Relaxed structures: Ca0.5Pb0.5SnO3/KTaO3 on SrSnO3(001)

Each layer is strained to the substrate's lattice, and an alloy is one ordered cell. In a superlattice, the layers' middles were held while the interfaces relaxed.

Bulk Ca0.5Pb0.5SnO3, strained in its (001) plane, started from a⁻a⁻c⁻ tilts (Ca0.5Pb0.5SnO3), relaxed in r2SCAN:
{"group": "P2/c", "cell": {"a": 5.723, "b": 5.723, "c": 7.973, "beta": 90.0}, "sites": [["Ca", "2e", 0, 0.4847, 0.25], ["O", "2e", 0, 0.1015, 0.75], ["O", "2f", 0.5, 0.4225, 0.75], ["O", "4g", 0.2425, 0.2572, 0.0527], ["O", "4g", 0.2426, 0.257, 0.4473], ["Pb", "2f", 0.5, 0.0221, 0.25], ["Sn", "2a", 0, 0, 0], ["Sn", "2b", 0.5, 0.5, 0]]}

A superlattice of the two layers (5 Ca, 13 K, 72 O, 6 Pb, 11 Sn and 13 Ta atoms), relaxed in r2SCAN:
120
Lattice="5.723 0 0 0 5.723 0 0 0 47.7442" pbc="T T T"
Sn 0.01 5.713 0.009
O 4.211 1.399 0.285
O 4.291 4.25 0.261
Ca 2.859 5.543 1.948
Pb 5.645 2.83 1.96
O 2.565 3.025 1.982
O 0.477 5.674 2.015
O 4.027 1.183 3.584
O 4.468 4.114 3.666
Sn 5.7 0.012 3.995
Sn 2.862 2.865 3.993
O 1.241 1.612 4.311
O 1.679 4.542 4.355
Ca 2.797 0.227 5.979
O 3.284 2.627 5.983
Pb 0.067 2.99 5.976
O 5.167 5.716 5.986
O 1.263 1.591 7.618
O 1.678 4.529 7.586
Sn 0 0 7.977
Sn 2.861 2.861 7.977
O 4.46 4.132 8.335
O 4.045 1.194 8.367
O 0.553 0.017 9.971
Pb 5.651 2.737 9.971
O 2.433 3.087 9.971
Ca 2.919 5.494 9.971
O 4.045 1.194 11.575
O 4.46 4.132 11.606
Sn 0 0 11.965
Sn 2.861 2.861 11.965
O 1.263 1.591 12.323
O 1.678 4.529 12.355
Ca 2.804 0.229 13.959
O 3.29 2.636 13.959
Pb 0.072 2.986 13.959
O 5.17 5.706 13.959
O 1.25 1.604 15.606
O 1.682 4.536 15.568
Sn 5.713 0.004 15.942
Sn 2.872 2.86 15.945
O 4.027 1.177 16.324
O 4.456 4.136 16.301
O 0.523 0 17.927
O 2.462 3.076 17.93
Ca 2.903 5.488 17.904
Pb 5.7 2.762 17.979
O 4.055 1.193 19.57
O 4.407 4.131 19.709
Sn 2.844 2.813 19.929
Sn 5.715 5.721 19.918
O 1.193 1.617 20.149
O 1.479 4.342 20.219
Pb 0.151 3.037 21.846
K 2.855 0.049 21.944
O 2.984 2.808 21.998
O 5.548 5.677 22.001
Ta 5.707 0.119 23.941
O 1.4 1.416 23.9
Ta 2.899 2.959 23.946
O 1.414 4.254 23.871
O 4.287 1.426 24.027
O 4.265 4.287 24.015
K 2.851 0.056 25.935
O 2.814 2.841 25.926
K 0.012 2.925 25.935
O 0.031 5.692 25.923
Ta 5.722 0.115 27.902
O 1.415 1.414 27.914
O 4.302 1.414 27.888
Ta 2.857 2.977 27.904
O 1.44 4.277 27.918
O 4.275 4.275 27.892
K 2.862 0.032 29.891
O 2.865 2.845 29.882
K 5.721 2.894 29.891
O 5.714 5.709 29.881
Ta 0 0 31.862
O 1.431 1.431 31.862
O 4.292 1.431 31.862
Ta 2.861 2.861 31.862
O 1.431 4.292 31.862
O 4.292 4.292 31.862
O 0 0 33.847
K 2.862 0 33.847
K 0 2.861 33.847
O 2.861 2.862 33.847
Ta 0 0 35.833
O 1.431 1.431 35.833
O 4.292 1.431 35.832
Ta 2.861 2.861 35.833
O 1.431 4.292 35.833
O 4.292 4.292 35.832
O 0 0 37.818
K 2.861 0 37.818
K 0 2.862 37.818
O 2.862 2.861 37.818
O 1.414 1.421 39.798
O 4.269 1.441 39.809
Ta 2.963 2.856 39.798
O 1.41 4.3 39.797
O 4.274 4.281 39.807
Ta 0.104 5.717 39.811
O 0.011 0.011 41.787
K 0.035 2.836 41.785
O 2.835 2.877 41.785
K 2.89 5.697 41.785
O 4.29 1.459 43.726
O 4.306 4.307 43.738
O 1.456 1.457 43.798
Ta 2.883 2.766 43.753
O 1.432 4.313 43.806
Ta 0.005 5.625 43.789
O 5.627 0.031 45.723
K 0.001 2.836 45.744
K 2.872 5.7 45.739
O 2.985 2.86 45.77
O 1.512 4.295 47.628
O 1.461 1.468 47.685
Ta 2.804 2.844 47.724
